Relaxed structures from a DFT study of AlCl3 adsorbed on bare Cu(100)

They can include metastable forms and reference structures, such as a clean host or a free molecule. Learned potentials proposed many of the starting structures, and made any amorphous part.

A slab (AlCl3Cu64), relaxed in r2SCAN+rVV10 with the first 32 atoms held:
68
Lattice="10.07 0 0 0 10.07 0 0 0 26" pbc="T T F"
Cu 1.259 1.259 5
Cu 3.776 1.259 5
Cu 6.294 1.259 5
Cu 8.811 1.259 5
Cu 1.259 3.776 5
Cu 3.776 3.776 5
Cu 6.294 3.776 5
Cu 8.811 3.776 5
Cu 1.259 6.294 5
Cu 3.776 6.294 5
Cu 6.294 6.294 5
Cu 8.811 6.294 5
Cu 1.259 8.811 5
Cu 3.776 8.811 5
Cu 6.294 8.811 5
Cu 8.811 8.811 5
Cu 0 0 6.78
Cu 2.518 0 6.78
Cu 5.035 0 6.78
Cu 7.553 0 6.78
Cu 0 2.518 6.78
Cu 2.518 2.518 6.78
Cu 5.035 2.518 6.78
Cu 7.553 2.518 6.78
Cu 0 5.035 6.78
Cu 2.518 5.035 6.78
Cu 5.035 5.035 6.78
Cu 7.553 5.035 6.78
Cu 0 7.553 6.78
Cu 2.518 7.553 6.78
Cu 5.035 7.553 6.78
Cu 7.553 7.553 6.78
Cu 1.264 1.261 8.57
Cu 3.769 1.26 8.569
Cu 6.292 1.261 8.566
Cu 8.821 1.254 8.563
Cu 1.265 3.773 8.566
Cu 3.793 3.788 8.593
Cu 6.293 3.788 8.586
Cu 8.803 3.788 8.583
Cu 1.253 6.296 8.568
Cu 3.773 6.283 8.558
Cu 6.319 6.285 8.59
Cu 8.789 6.293 8.614
Cu 1.256 8.812 8.578
Cu 3.767 8.819 8.555
Cu 6.306 8.811 8.563
Cu 8.803 8.798 8.587
Cu 0.008 0.01 10.301
Cu 5.036 -0.001 10.295
Cu 7.554 0.027 10.303
Cu 0.001 2.519 10.298
Cu 2.514 2.518 10.31
Cu 5.027 2.503 10.295
Cu 7.563 2.48 10.292
Cu 0.029 5.03 10.304
Cu 2.513 5.039 10.31
Cu 2.515 7.548 10.31
Cu 0.015 7.551 10.309
Cu 5.001 7.567 10.263
Cu 2.52 10.069 10.311
Cu 7.594 4.985 10.397
Cu 5.014 5.08 10.371
Cu 7.524 7.576 10.4
Al 5.892 6.839 12.385
Cl 6.462 4.68 12.584
Cl 7.828 7.842 12.789
Cl 4.451 7.356 13.836

A slab (AlCl3Cu64), relaxed in r2SCAN+rVV10 with the first 32 atoms held:
68
Lattice="10.07 0 0 0 10.07 0 0 0 26" pbc="T T F"
Cu 1.259 1.259 5
Cu 3.776 1.259 5
Cu 6.294 1.259 5
Cu 8.811 1.259 5
Cu 1.259 3.776 5
Cu 3.776 3.776 5
Cu 6.294 3.776 5
Cu 8.811 3.776 5
Cu 1.259 6.294 5
Cu 3.776 6.294 5
Cu 6.294 6.294 5
Cu 8.811 6.294 5
Cu 1.259 8.811 5
Cu 3.776 8.811 5
Cu 6.294 8.811 5
Cu 8.811 8.811 5
Cu 0 0 6.78
Cu 2.518 0 6.78
Cu 5.035 0 6.78
Cu 7.553 0 6.78
Cu 0 2.518 6.78
Cu 2.518 2.518 6.78
Cu 5.035 2.518 6.78
Cu 7.553 2.518 6.78
Cu 0 5.035 6.78
Cu 2.518 5.035 6.78
Cu 5.035 5.035 6.78
Cu 7.553 5.035 6.78
Cu 0 7.553 6.78
Cu 2.518 7.553 6.78
Cu 5.035 7.553 6.78
Cu 7.553 7.553 6.78
Cu 1.249 1.252 8.566
Cu 3.774 1.256 8.568
Cu 6.306 1.269 8.589
Cu 8.793 1.275 8.6
Cu 1.264 3.777 8.569
Cu 3.786 3.788 8.588
Cu 6.283 3.765 8.586
Cu 8.813 3.759 8.568
Cu 1.266 6.296 8.575
Cu 3.792 6.276 8.599
Cu 6.276 6.297 8.567
Cu 8.824 6.307 8.55
Cu 1.258 8.811 8.57
Cu 3.77 8.801 8.566
Cu 6.295 8.817 8.569
Cu 8.814 8.819 8.576
Cu 7.583 5.068 10.239
Cu 0.019 2.52 10.307
Cu 2.501 2.507 10.297
Cu 4.996 2.478 10.304
Cu 0.005 5.032 10.302
Cu 2.506 5.034 10.308
Cu 0.001 7.553 10.309
Cu 2.515 7.557 10.307
Cu 5.038 7.571 10.307
Cu 7.55 7.559 10.303
Cu 0.005 10.067 10.308
Cu 2.516 10.069 10.299
Cu 5.025 10.054 10.297
Cu 7.551 10.061 10.31
Cu 7.546 2.567 10.425
Cu 5.081 5.029 10.422
Al 6.828 4.333 12.407
Cl 7.222 2.21 12.832
Cl 4.693 4.679 12.822
Cl 8.048 5.601 13.587

A slab (AlCl3Cu64), relaxed in r2SCAN+rVV10 with the first 32 atoms held:
68
Lattice="10.07 0 0 0 10.07 0 0 0 26" pbc="T T F"
Cu 1.259 1.259 5
Cu 3.776 1.259 5
Cu 6.294 1.259 5
Cu 8.811 1.259 5
Cu 1.259 3.776 5
Cu 3.776 3.776 5
Cu 6.294 3.776 5
Cu 8.811 3.776 5
Cu 1.259 6.294 5
Cu 3.776 6.294 5
Cu 6.294 6.294 5
Cu 8.811 6.294 5
Cu 1.259 8.811 5
Cu 3.776 8.811 5
Cu 6.294 8.811 5
Cu 8.811 8.811 5
Cu 0 0 6.78
Cu 2.518 0 6.78
Cu 5.035 0 6.78
Cu 7.553 0 6.78
Cu 0 2.518 6.78
Cu 2.518 2.518 6.78
Cu 5.035 2.518 6.78
Cu 7.553 2.518 6.78
Cu 0 5.035 6.78
Cu 2.518 5.035 6.78
Cu 5.035 5.035 6.78
Cu 7.553 5.035 6.78
Cu 0 7.553 6.78
Cu 2.518 7.553 6.78
Cu 5.035 7.553 6.78
Cu 7.553 7.553 6.78
Cu 3.776 3.763 8.545
Cu 1.256 1.259 8.571
Cu 3.776 1.254 8.569
Cu 6.297 1.259 8.571
Cu 8.812 1.264 8.568
Cu 1.263 3.782 8.578
Cu 6.29 3.782 8.578
Cu 8.812 3.77 8.569
Cu 1.261 6.3 8.575
Cu 3.776 6.328 8.586
Cu 6.292 6.3 8.575
Cu 8.812 6.292 8.571
Cu 1.272 8.801 8.587
Cu 3.776 8.797 8.61
Cu 6.281 8.801 8.587
Cu 8.812 8.814 8.572
Cu 2.516 0.025 10.305
Cu 5.037 0.025 10.305
Cu 7.56 0.007 10.296
Cu 10.063 0.006 10.296
Cu -0.001 2.515 10.31
Cu 2.52 2.518 10.307
Cu 5.033 2.518 10.307
Cu 7.554 2.515 10.31
Cu 0.002 5.029 10.296
Cu 2.551 5.024 10.302
Cu 5.003 5.024 10.302
Cu 7.551 5.029 10.296
Cu 7.58 7.552 10.311
Cu 10.043 7.552 10.311
Cu 2.492 7.544 10.404
Cu 5.061 7.544 10.403
Al 3.781 6.168 12.322
Cl 2.061 7.512 12.772
Cl 5.494 7.522 12.77
Cl 3.788 4.494 13.62

A slab (AlCl3Cu64), relaxed in rev-vdW-DF2 with the first 32 atoms held:
68
Lattice="10.204 0 0 0 10.204 0 0 0 26.3458" pbc="T T F"
Cu 1.276 1.276 5.066
Cu 3.826 1.276 5.066
Cu 6.378 1.276 5.066
Cu 8.928 1.276 5.066
Cu 1.276 3.826 5.066
Cu 3.826 3.826 5.066
Cu 6.378 3.826 5.066
Cu 8.928 3.826 5.066
Cu 1.276 6.378 5.066
Cu 3.826 6.378 5.066
Cu 6.378 6.378 5.066
Cu 8.928 6.378 5.066
Cu 1.276 8.928 5.066
Cu 3.826 8.928 5.066
Cu 6.378 8.928 5.066
Cu 8.928 8.928 5.066
Cu 0 0 6.87
Cu 2.551 0 6.87
Cu 5.102 0 6.87
Cu 7.653 0 6.87
Cu 0 2.551 6.87
Cu 2.551 2.551 6.87
Cu 5.102 2.551 6.87
Cu 7.653 2.551 6.87
Cu 0 5.102 6.87
Cu 2.551 5.102 6.87
Cu 5.102 5.102 6.87
Cu 7.653 5.102 6.87
Cu 0 7.653 6.87
Cu 2.551 7.653 6.87
Cu 5.102 7.653 6.87
Cu 7.653 7.653 6.87
Cu 1.272 1.276 8.678
Cu 3.814 1.276 8.654
Cu 6.413 1.276 8.696
Cu 8.912 1.276 8.722
Cu 1.276 3.83 8.68
Cu 3.832 3.823 8.687
Cu 6.383 3.822 8.686
Cu 8.918 3.813 8.696
Cu 1.28 6.378 8.679
Cu 3.819 6.378 8.679
Cu 6.373 6.378 8.678
Cu 8.934 6.378 8.679
Cu 1.276 8.925 8.68
Cu 3.832 8.932 8.687
Cu 6.383 8.934 8.686
Cu 8.918 8.942 8.696
Cu 2.553 0.002 10.439
Cu 5.091 0.035 10.436
Cu 2.553 2.549 10.439
Cu 5.091 2.516 10.437
Cu 0.026 2.553 10.437
Cu 0.004 5.107 10.431
Cu 2.549 5.103 10.445
Cu 5.096 5.099 10.43
Cu 7.652 5.131 10.437
Cu 0.004 7.648 10.431
Cu 7.652 7.625 10.437
Cu 2.549 7.653 10.445
Cu 5.096 7.656 10.43
Cu 0.026 10.203 10.437
Cu 7.652 2.579 10.536
Cu 7.652 10.177 10.535
Al 6.177 1.271 12.481
Cl 7.532 2.996 12.929
Cl 7.546 9.759 12.928
Cl 4.503 1.262 13.8

A slab (AlCl3Cu64), relaxed in vdW-DF2 with the first 32 atoms held:
68
Lattice="10.6168 0 0 0 10.6168 0 0 0 27.4118" pbc="T T F"
Cu 1.327 1.327 5.271
Cu 3.981 1.327 5.271
Cu 6.636 1.327 5.271
Cu 9.289 1.327 5.271
Cu 1.327 3.981 5.271
Cu 3.981 3.981 5.271
Cu 6.636 3.981 5.271
Cu 9.289 3.981 5.271
Cu 1.327 6.636 5.271
Cu 3.981 6.636 5.271
Cu 6.636 6.636 5.271
Cu 9.289 6.636 5.271
Cu 1.327 9.289 5.271
Cu 3.981 9.289 5.271
Cu 6.636 9.289 5.271
Cu 9.289 9.289 5.271
Cu 0 0 7.148
Cu 2.655 0 7.148
Cu 5.308 0 7.148
Cu 7.963 0 7.148
Cu 0 2.655 7.148
Cu 2.655 2.655 7.148
Cu 5.308 2.655 7.148
Cu 7.963 2.655 7.148
Cu 0 5.308 7.148
Cu 2.655 5.308 7.148
Cu 5.308 5.308 7.148
Cu 7.963 5.308 7.148
Cu 0 7.963 7.148
Cu 2.655 7.963 7.148
Cu 5.308 7.963 7.148
Cu 7.963 7.963 7.148
Cu 1.324 1.327 9.022
Cu 3.968 1.327 8.993
Cu 1.332 3.987 9.026
Cu 3.992 3.973 9.039
Cu 9.279 3.966 9.043
Cu 1.329 6.636 9.031
Cu 3.966 6.636 9.022
Cu 6.627 6.636 9.016
Cu 9.305 6.636 9.016
Cu 1.332 9.285 9.026
Cu 3.992 9.299 9.039
Cu 9.279 9.306 9.043
Cu 6.679 1.327 9.051
Cu 9.267 1.327 9.085
Cu 6.636 3.959 9.05
Cu 6.636 9.312 9.05
Cu 2.646 0 10.849
Cu 2.646 2.655 10.849
Cu 0.001 5.31 10.844
Cu 5.296 5.308 10.827
Cu 7.966 5.351 10.827
Cu 7.966 7.921 10.827
Cu 0.001 7.962 10.844
Cu 5.296 7.964 10.827
Cu 5.273 0.061 10.875
Cu 5.273 2.593 10.875
Cu 0.037 2.657 10.851
Cu 8.016 2.707 10.944
Cu 2.651 5.309 10.858
Cu 2.651 7.963 10.858
Cu 0.037 10.614 10.851
Cu 8.016 10.565 10.944
Al 6.009 1.326 13.092
Cl 7.408 3.053 13.443
Cl 7.41 10.218 13.444
Cl 4.363 1.325 14.463
